Relaxed point defects in Sc4InSe6 (Cmcm)

Each is one defect in a periodic cell, named by the atoms that it adds and removes. Nearby atoms may have rearranged, and its site needn't be the most stable one. Unless it was free, the lattice is the bulk crystal's, which may come from another functional.

One In vacancy (In9Sc40Se60), relaxed in r2SCAN:
109
Lattice="-9.7527 -6.4911 0 19.5054 0 0 0 0 20.4132" pbc="T T T"
Se 0 -0.002 0.013
Se 3.902 -0.004 0.01
Se 7.805 -0.003 0.001
Se 11.7 -0.003 0.001
Se 15.603 -0.004 0.01
Sc -1.942 -1.741 0.864
Sc 1.942 -1.741 0.864
Sc 5.856 -1.74 0.856
Sc 9.753 -1.738 0.851
Sc 13.65 -1.74 0.856
Se 0 -3.559 1.61
Se 7.808 -3.551 1.676
Se 11.697 -3.551 1.676
Se -3.907 -3.544 1.666
Se 3.907 -3.544 1.666
Sc 9.753 -5.373 2.706
Sc -5.862 -5.341 2.684
Sc -1.936 -5.27 2.73
Sc 1.936 -5.27 2.73
Sc 5.862 -5.341 2.684
Se 1.952 -0.576 3.181
Se 17.553 -0.576 3.181
Se 5.873 -0.534 3.158
Se 9.753 -0.534 3.16
Se 13.632 -0.534 3.158
Se -5.829 -4.458 5.103
Se 5.829 -4.458 5.103
Se -1.843 -4.357 5.103
Se 1.843 -4.357 5.103
Se 9.753 -4.433 5.103
In 3.776 -2.232 5.103
In 7.769 -2.235 5.103
In 11.736 -2.235 5.103
In 15.729 -2.232 5.103
Se 1.952 -0.576 7.026
Se 17.553 -0.576 7.026
Se 5.873 -0.534 7.049
Se 9.753 -0.534 7.046
Se 13.632 -0.534 7.049
Sc 9.753 -5.373 7.501
Sc -5.862 -5.341 7.522
Sc -1.936 -5.27 7.477
Sc 1.936 -5.27 7.477
Sc 5.862 -5.341 7.522
Se 7.808 -3.551 8.531
Se 11.697 -3.551 8.531
Se -3.907 -3.544 8.54
Se 3.907 -3.544 8.54
Se 0 -3.559 8.597
Sc -1.942 -1.741 9.343
Sc 1.942 -1.741 9.343
Sc 5.856 -1.74 9.351
Sc 9.753 -1.738 9.356
Sc 13.65 -1.74 9.351
Se 0 -0.002 10.194
Se 3.902 -0.004 10.197
Se 7.805 -0.003 10.205
Se 11.7 -0.003 10.205
Se 15.603 -0.004 10.197
Sc -3.894 -4.752 11.039
Sc 3.894 -4.752 11.039
Sc 7.802 -4.749 11.03
Sc 11.704 -4.749 11.03
Sc 0 -4.759 11.064
Se -1.955 -2.942 11.865
Se 1.955 -2.942 11.865
Se 5.852 -2.947 11.858
Se 9.753 -2.948 11.86
Se 13.653 -2.947 11.858
Sc 0 -1.169 12.863
Sc 3.901 -1.17 12.864
Sc 7.802 -1.173 12.865
Sc 11.703 -1.173 12.865
Sc 15.604 -1.17 12.864
Se -7.802 -5.94 13.348
Se 7.802 -5.94 13.348
Se 0 -5.951 13.374
Se -3.901 -5.942 13.353
Se 3.901 -5.942 13.353
In -5.854 -4.254 15.31
In 5.854 -4.254 15.31
In 9.753 -4.253 15.31
In -1.955 -4.239 15.31
In 1.955 -4.239 15.31
Se 0 -2.019 15.31
Se 3.907 -2.018 15.31
Se 7.799 -2.029 15.31
Se 11.706 -2.029 15.31
Se 15.598 -2.018 15.31
Se 0 -5.951 17.246
Se -7.802 -5.94 17.272
Se -3.901 -5.942 17.267
Se 3.901 -5.942 17.267
Se 7.802 -5.94 17.272
Sc 0 -1.169 17.757
Sc 3.901 -1.17 17.756
Sc 7.802 -1.173 17.755
Sc 11.703 -1.173 17.755
Sc 15.604 -1.17 17.756
Se -1.955 -2.942 18.755
Se 1.955 -2.942 18.755
Se 5.852 -2.947 18.762
Se 9.753 -2.948 18.76
Se 13.653 -2.947 18.762
Sc -3.894 -4.752 19.581
Sc 0 -4.759 19.556
Sc 3.894 -4.752 19.581
Sc 7.802 -4.749 19.59
Sc 11.704 -4.749 19.59
